Relaxed point defects in HfCaAu2O4 (P2/m)

Each is one defect in a periodic cell, named by the atoms that it adds and removes. Nearby atoms may have rearranged, and its site needn't be the most stable one. Unless it was free, the lattice is the bulk crystal's, which may come from another functional.

Au in place of one O atom (Au17Ca8Hf8O31, charge -2, atomic moments summing to 0.7 μB), loosely relaxed in r2SCAN:
64
Lattice="-3.9913 6.704 -6.0625 -3.9913 -6.704 -6.0625 -12.0217 0 0.0281" pbc="T T T"
Hf -14.019 -0.027 -12.014
Hf -8.233 -0.085 -11.878
O -12.181 -0.065 -11.147
Au -16.773 0.098 -9.673
Au -7.226 -0.232 -9.348
Au -9.153 1.784 -9.152
Au -9.296 -1.915 -9.104
Au -14.799 -1.644 -9.106
Au -11.998 -0.05 -9.103
Au -12.031 3.31 -9.099
Au -14.772 1.809 -9.036
O -5.76 3.242 -7.231
O -9.251 5.042 -7.151
O -9.227 -5.071 -7.094
O -5.817 -3.354 -7.116
O -11.764 -3.31 -7.091
O -15.117 -1.596 -7.079
O -9.192 -1.648 -7.066
O -11.781 -0.012 -7.073
O -9.166 1.629 -7.117
O -11.849 3.343 -7.071
O -5.769 -0.044 -6.968
O -15.131 1.621 -7.038
O -15.262 5.096 -6.927
O -15.018 -5.526 -6.54
Hf -15.925 -3.54 -6.319
Ca -7.089 4.923 -6.272
Ca -12.922 -4.984 -6.072
Ca -7.067 -5.019 -6.149
Hf -9.974 -3.321 -6.134
Hf -4.03 -0.092 -6.058
Ca -6.977 1.619 -6.085
Hf -16.037 3.28 -6.12
Hf -10.023 3.267 -6.13
Ca -13.022 5.022 -6.067
Ca -13.016 -1.658 -6.016
Ca -6.936 -1.699 -5.998
Hf -10.031 0.016 -5.989
Ca -13.007 1.662 -5.933
O -14.253 -3.353 -5.156
O -5.016 -4.92 -5.124
O -8.236 -3.358 -5.064
O -4.721 -1.818 -5.115
O -10.804 1.656 -5.102
O -4.794 1.675 -5.062
O -8.245 3.311 -5.115
O -14.283 3.38 -5.077
O -5.09 4.717 -5.086
O -10.742 4.936 -5.099
O -10.688 -4.927 -5.033
O -10.824 -1.678 -4.976
O -14.231 -0.009 -4.965
O -8.239 -0.015 -5.016
Au -14.017 -3.442 -3.149
Au -4.978 -1.745 -3.106
Au -8.028 3.349 -3.073
Au -2.032 3.364 -3.075
Au -8.021 -0.004 -2.996
Au -1.976 -0.012 -2.993
Au -5.005 1.644 -3.047
Au -11.038 -1.651 -2.922
Au -11.205 2.407 -2.812
O -7.769 -0.005 -0.974
O -1.831 -0.042 -0.956

Au in place of one Ca atom (Au17Ca7Hf8O32, charge -1), relaxed in r2SCAN:
64
Lattice="-3.9913 6.704 -6.0625 -3.9913 -6.704 -6.0625 -12.0217 0 0.0281" pbc="T T T"
O -18.174 0.212 -11.22
O -12.113 -0.044 -11.114
Au -17.958 0.159 -9.176
Au -5.988 -3.301 -9.094
Au -15.004 -1.68 -9.075
Au -9 -1.679 -9.083
Au -11.997 -0.064 -9.083
Au -9.023 1.653 -9.114
Au -14.852 1.659 -8.977
Au -6.121 3.452 -8.942
O -15.543 -4.936 -7.205
O -5.737 0.064 -7.174
O -5.873 -3.308 -7.065
O -9.278 -1.764 -7.083
O -15.215 -1.681 -7.055
O -9.21 1.665 -7.097
O -9.161 -5.002 -7.049
O -11.81 -3.523 -6.96
O -11.868 -0.09 -7.05
O -15.196 1.737 -6.994
O -11.766 3.36 -7.044
O -5.703 3.357 -6.968
O -9.056 4.928 -7.04
O -15.183 5.043 -7.048
Ca -7.046 -1.629 -6.173
Au -13 -5.006 -6.067
Ca -6.998 -5.028 -6.063
Hf -4.065 -3.323 -6.071
Hf -10.051 -0.035 -6.135
Hf -4.011 0.011 -6.076
Ca -6.997 1.676 -6.073
Ca -12.949 5.159 -6.142
Ca -13.008 1.677 -6.049
Hf -9.987 3.343 -6.048
Hf -3.949 3.386 -5.96
Ca -6.95 4.984 -5.954
Hf -9.931 6.673 -6.045
Hf -9.992 -3.421 -5.917
Ca -13.07 -1.806 -5.939
O -4.842 -5.053 -5.064
O -4.944 -1.568 -5.083
O -14.253 -0.003 -5.05
O -8.282 0.002 -5.148
O -10.824 1.625 -5.089
O -8.182 -3.303 -5.036
O -10.836 -1.693 -5.023
O -4.796 1.681 -5.018
O -8.251 3.288 -4.966
O -14.144 3.44 -5.034
O -10.801 5.029 -5.031
O -4.721 5.121 -5.02
O -10.476 -5.125 -4.878
O -14.593 -3.118 -4.79
Au -7.872 -0.097 -3.171
Au -2.023 -0.022 -3.053
Au -11.166 1.691 -3.105
Au -7.982 -3.332 -3.007
Au -11.014 -1.679 -3.004
Au -5.004 -1.673 -3.03
Au -4.987 1.7 -3.001
Au -8.041 3.212 -2.94
O -7.444 -0.229 -1.227
O -1.814 -0.047 -1.025
Hf -12.035 0.069 -0.095

Au in place of one Hf atom (Au17Ca8Hf7O32, charge -3), relaxed in r2SCAN:
64
Lattice="-3.9913 6.704 -6.0625 -3.9913 -6.704 -6.0625 -12.0217 0 0.0281" pbc="T T T"
Hf -13.991 0.001 -12.099
O -18.209 0.002 -11.113
O -12.218 0 -11.102
Au -15.015 -1.613 -9.095
Au -11.989 -0.002 -9.094
Au -6.072 0.004 -9.121
Au -15.017 1.615 -9.095
Au -9.079 -1.947 -8.972
Au -9.071 1.939 -8.971
O -14.893 -4.403 -7.247
O -14.9 4.407 -7.247
O -9.173 -5.044 -7.057
O -11.758 -3.364 -7.074
O -5.778 -3.299 -7.096
O -15.19 -1.579 -7.08
O -11.743 0.001 -7.087
O -5.807 0.001 -7.089
O -15.191 1.58 -7.08
O -5.779 3.296 -7.098
O -11.759 3.366 -7.075
O -9.175 5.043 -7.057
O -9.129 -1.633 -6.986
O -9.129 1.636 -6.985
Hf -9.993 -3.352 -6.084
Ca -13.034 -1.683 -6.114
Hf -16.015 0 -6.053
Ca -13.035 1.684 -6.114
Hf -3.991 3.318 -6.06
Hf -9.996 3.354 -6.081
Ca -13.089 5.022 -6.05
Ca -13.085 -5.019 -6.047
Ca -6.91 -5.023 -6.019
Hf -16.01 -3.319 -6.033
Ca -6.967 -1.677 -6
Hf -10.006 0.001 -6.01
Ca -6.967 1.679 -5.993
Ca -6.912 5.021 -6.024
O -10.816 -5.017 -5.051
O -10.876 -1.669 -5.105
O -10.878 1.671 -5.106
O -10.817 5.02 -5.051
O -8.253 -3.358 -5.044
O -14.223 -3.285 -4.994
O -4.814 -1.569 -5.034
O -14.201 0.001 -5.044
O -8.239 0 -4.986
O -4.812 1.567 -5.033
O -14.224 3.288 -4.994
O -8.256 3.36 -5.043
O -5.091 -4.398 -4.833
O -5.101 4.391 -4.832
Au -10.925 -1.935 -3.11
Au -10.918 1.939 -3.112
Au -8.007 -3.351 -3.029
Au -1.995 -3.346 -3.028
Au -4.98 -1.601 -3.017
Au -13.964 -0.002 -3.012
Au -8.007 0 -2.976
Au -4.978 1.598 -3.017
Au -8.009 3.349 -3.029
Au -1.993 3.345 -3.029
O -7.784 0.001 -0.967
O -1.854 0 -1.02
Au -0.031 -0.001 -0.02

Au in place of one Hf atom (Au17Ca8Hf7O32, charge -1), relaxed in r2SCAN:
64
Lattice="-3.9913 6.704 -6.0625 -3.9913 -6.704 -6.0625 -12.0217 0 0.0281" pbc="T T T"
O -18.229 0.048 -11.103
O -12.218 -0.014 -11.112
Au -8.888 1.623 -9.152
Au -14.995 -1.615 -9.112
Au -11.995 -0.022 -9.093
Au -6.089 0.027 -9.107
Au -15.014 1.668 -9.05
Au -9.132 -1.917 -8.949
O -14.87 -4.45 -7.279
O -5.764 -3.35 -7.068
O -11.705 -3.33 -7.055
O -15.173 -1.584 -7.089
O -11.763 -0.015 -7.076
O -5.778 0.004 -7.092
O -9.165 1.658 -7.128
O -5.77 3.302 -7.1
O -11.822 3.38 -7.069
O -9.184 5.038 -7.095
O -9.175 -5.021 -7.027
O -9.16 -1.673 -6.956
O -15.199 1.651 -7.037
O -15.281 5.033 -6.98
Ca -13.023 -4.986 -6.076
Ca -6.95 -5.049 -6.056
Hf -15.947 -3.32 -6.112
Ca -13.006 -1.673 -6.07
Ca -13.027 1.677 -6.062
Hf -10.009 3.352 -6.131
Au -3.991 6.704 -6.062
Hf -9.994 -3.35 -5.972
Ca -6.976 -1.675 -6.041
Hf -16.012 0.001 -6.037
Hf -10.002 0.001 -6.049
Ca -6.998 1.673 -6.029
Hf -4.056 3.321 -5.988
Ca -13.054 5.05 -6.045
Ca -6.98 4.988 -6.026
O -4.724 -5.031 -5.119
O -4.805 -1.65 -5.064
O -10.845 1.676 -5.145
O -10.827 5.022 -5.073
O -10.82 -5.036 -5.006
O -8.182 -3.378 -5.033
O -14.234 -3.302 -4.999
O -10.838 -1.658 -4.972
O -14.224 -0.002 -5.009
O -8.239 0.016 -5.023
O -4.83 1.584 -5.011
O -8.299 3.332 -5.047
O -14.239 3.351 -5.033
O -5.135 4.448 -4.821
Au -10.874 1.916 -3.151
Au -4.993 -1.669 -3.052
Au -8.007 -3.353 -3.02
Au -1.998 -3.354 -3.032
Au -13.917 -0.028 -2.994
Au -8.008 0.018 -3.006
Au -5.008 1.613 -2.988
Au -14.017 3.351 -3.005
Au -8.006 3.352 -3.019
Au -11.117 -1.628 -2.948
O -7.785 0.015 -0.988
O -1.773 -0.046 -0.997
Hf -6.01 0.001 0.014

Au in place of one Hf atom (Au17Ca8Hf7O32, charge -2, atomic moments summing to 0.9 μB), relaxed in r2SCAN:
64
Lattice="-3.9913 6.704 -6.0625 -3.9913 -6.704 -6.0625 -12.0217 0 0.0281" pbc="T T T"
O -18.176 0.029 -11.093
O -12.224 -0.01 -11.112
Au -18.005 -3.348 -9.068
Au -15.01 -1.609 -9.102
Au -11.995 -0.007 -9.099
Au -6.043 0.022 -9.105
Au -15.008 1.657 -9.063
Au -8.969 1.762 -9.078
Au -9.107 -1.913 -8.972
O -14.886 -4.445 -7.259
O -11.72 -3.345 -7.063
O -5.768 -3.324 -7.085
O -15.182 -1.578 -7.083
O -11.759 -0.004 -7.086
O -5.79 0.009 -7.079
O -9.156 1.66 -7.062
O -5.787 3.288 -7.099
O -11.8 3.363 -7.066
O -15.14 4.79 -7.1
O -9.192 5.03 -7.079
O -9.176 -5.029 -7.039
O -9.146 -1.66 -6.98
O -15.192 1.628 -7.048
Ca -13.044 -5.001 -6.06
Hf -15.976 -3.331 -6.069
Ca -13.018 -1.676 -6.103
Hf -3.993 -0.001 -6.064
Ca -13.03 1.671 -6.059
Hf -10.012 3.352 -6.091
Ca -13.074 5.037 -6.053
Ca -6.931 -5.038 -6.046
Hf -9.992 -3.352 -6.012
Ca -6.974 -1.673 -6.042
Hf -10.003 -0.001 -6.048
Ca -6.986 1.676 -5.997
Hf -4.031 3.329 -6.031
Ca -6.962 5 -6.041
O -4.813 -1.63 -5.051
O -10.859 1.662 -5.121
O -10.83 5.027 -5.061
O -10.813 -5.028 -5.021
O -4.865 -4.794 -5
O -8.205 -3.364 -5.036
O -14.219 -3.289 -5.002
O -10.849 -1.663 -5.039
O -14.217 -0.01 -5.022
O -8.246 0.003 -5.014
O -4.824 1.575 -5.016
O -14.238 3.322 -5.017
O -8.286 3.344 -5.037
O -5.12 4.444 -4.842
Au -10.895 1.915 -3.129
Au -14.014 -3.347 -3.005
Au -8.003 -3.349 -3.02
Au -11.029 -1.758 -3.022
Au -4.991 -1.651 -3.036
Au -13.95 -0.012 -2.997
Au -8.006 0.012 -3
Au -4.99 1.612 -2.998
Au -8.004 3.354 -3.019
O -7.782 0.009 -0.988
O -1.832 -0.03 -1.008
Au -12.022 -0.001 0.023
Hf -6.012 -0.001 0.014

Ca in place of one Au atom (Au31Ca17Hf16O64, charge +1), relaxed in r2SCAN:
128
Lattice="0 13.4081 0 -12.0217 6.704 0.0281 -4.0391 6.704 12.1531" pbc="T T T"
Hf -0.004 3.355 0.006
Hf -6.009 10.056 0.034
Hf -0.003 10.051 0.005
Ca -2.997 11.736 0.025
Ca -2.997 15.078 0.028
Hf -6.008 16.758 0.036
Ca -9.01 11.726 0.057
Hf -6.005 13.407 0.054
Ca -9.01 15.087 0.056
O -10.2 6.706 0.886
O -0.782 1.648 1.034
O -4.232 3.361 1.033
O -6.873 5.037 1.029
O -0.813 5.034 1.007
O -4.243 6.705 1.011
O -6.877 8.37 1.026
O -0.813 8.373 1.005
O -10.235 10.004 1.045
O -4.233 10.046 1.031
O -0.782 11.758 1.03
O -10.259 13.407 1.049
O -10.235 16.808 1.043
O -6.825 11.722 1.061
O -4.228 13.407 1.051
O -6.825 15.092 1.061
Au -4.015 3.352 3.046
Au -1.012 5.023 3.019
Au -7.073 5.054 3.042
Au -4.028 6.708 3.027
Au -7.076 8.358 3.039
Au -1.015 8.382 3.018
Au -4.016 10.055 3.045
Ca -10.02 6.742 3.059
Au -12.98 8.355 3.079
Au -10.023 9.997 3.06
Au -7.016 11.729 3.072
Au -10.026 13.407 3.059
Au -4.002 13.404 3.063
Au -7.019 15.088 3.072
Au -10.028 16.825 3.058
Au -12.976 18.458 3.077
O -3.802 6.704 5.04
O -7.249 8.352 5.059
O -9.819 10.006 5.076
O -3.798 10.065 5.059
O -13.227 11.723 5.058
O -7.217 11.738 5.085
O -9.793 13.407 5.069
O -3.787 13.407 5.08
O -13.228 15.093 5.057
O -7.218 15.077 5.085
O -9.815 16.81 5.073
O -3.797 16.75 5.059
O -13.179 18.446 5.09
O -7.248 18.464 5.06
O -13.177 21.779 5.092
O -9.852 20.116 5.234
Hf -2.025 6.705 6.037
Hf -2.022 3.354 6.056
Ca -5.034 5.033 6.063
Ca -5.033 8.375 6.065
Hf -8.027 10.06 6.085
Hf -2.022 10.055 6.055
Ca -11.042 11.728 6.063
Ca -5.024 11.733 6.099
Hf -8.04 13.408 6.116
Ca -11.041 15.09 6.06
Ca -5.024 15.083 6.099
Hf -8.027 16.756 6.084
Hf -14.037 20.112 6.106
Hf -8.062 20.112 6.175
Ca -11.029 18.431 6.279
Ca -11.029 21.795 6.296
O -2.843 5.035 7.057
O -6.246 6.705 7.106
O -2.843 8.375 7.057
O -6.263 10.05 7.094
O -12.298 10.1 7.129
O -8.866 11.719 7.105
O -2.829 11.726 7.086
O -12.272 13.41 7.062
O -6.265 13.408 7.105
O -8.866 15.096 7.104
O -2.828 15.091 7.085
O -12.296 16.721 7.124
O -6.262 16.768 7.093
O -8.807 8.423 7.162
O -8.81 18.395 7.159
O -12.319 20.111 7.188
Au -6.034 6.705 9.123
Au -3.062 8.394 9.069
Au -6.035 10.046 9.123
Au -12.046 10.058 9.138
Au -9.055 11.724 9.132
Au -12.021 13.406 9.072
Au -6.035 13.407 9.122
Au -9.055 15.089 9.132
Au -12.045 16.761 9.134
Au -6.035 16.769 9.121
Au -15.037 18.429 9.14
Au -3.06 18.422 9.069
Au -15.036 21.795 9.139
Au -9.007 8.395 9.177
Au -9.011 18.422 9.174
Au -12.069 20.11 9.199
O -11.772 13.404 11.083
O -5.804 13.406 11.139
O -15.285 15.125 11.112
O -11.793 16.801 11.143
O -5.806 16.766 11.149
O -5.823 20.111 11.139
O -11.794 23.422 11.147
O -15.282 25.098 11.112
O -5.807 10.048 11.151
O -9.241 11.724 11.159
O -9.241 15.089 11.158
O -15.226 18.422 11.167
O -9.227 18.441 11.186
O -11.819 20.11 11.209
O -15.225 21.799 11.166
O -9.226 21.781 11.188
Ca -13.062 11.725 11.991
Ca -13.063 15.089 11.974
Ca -7.046 11.733 12.146
Hf -16.029 13.406 12.1
Hf -4.03 13.407 12.128
Ca -7.045 15.083 12.144
Hf -10.054 13.407 12.166
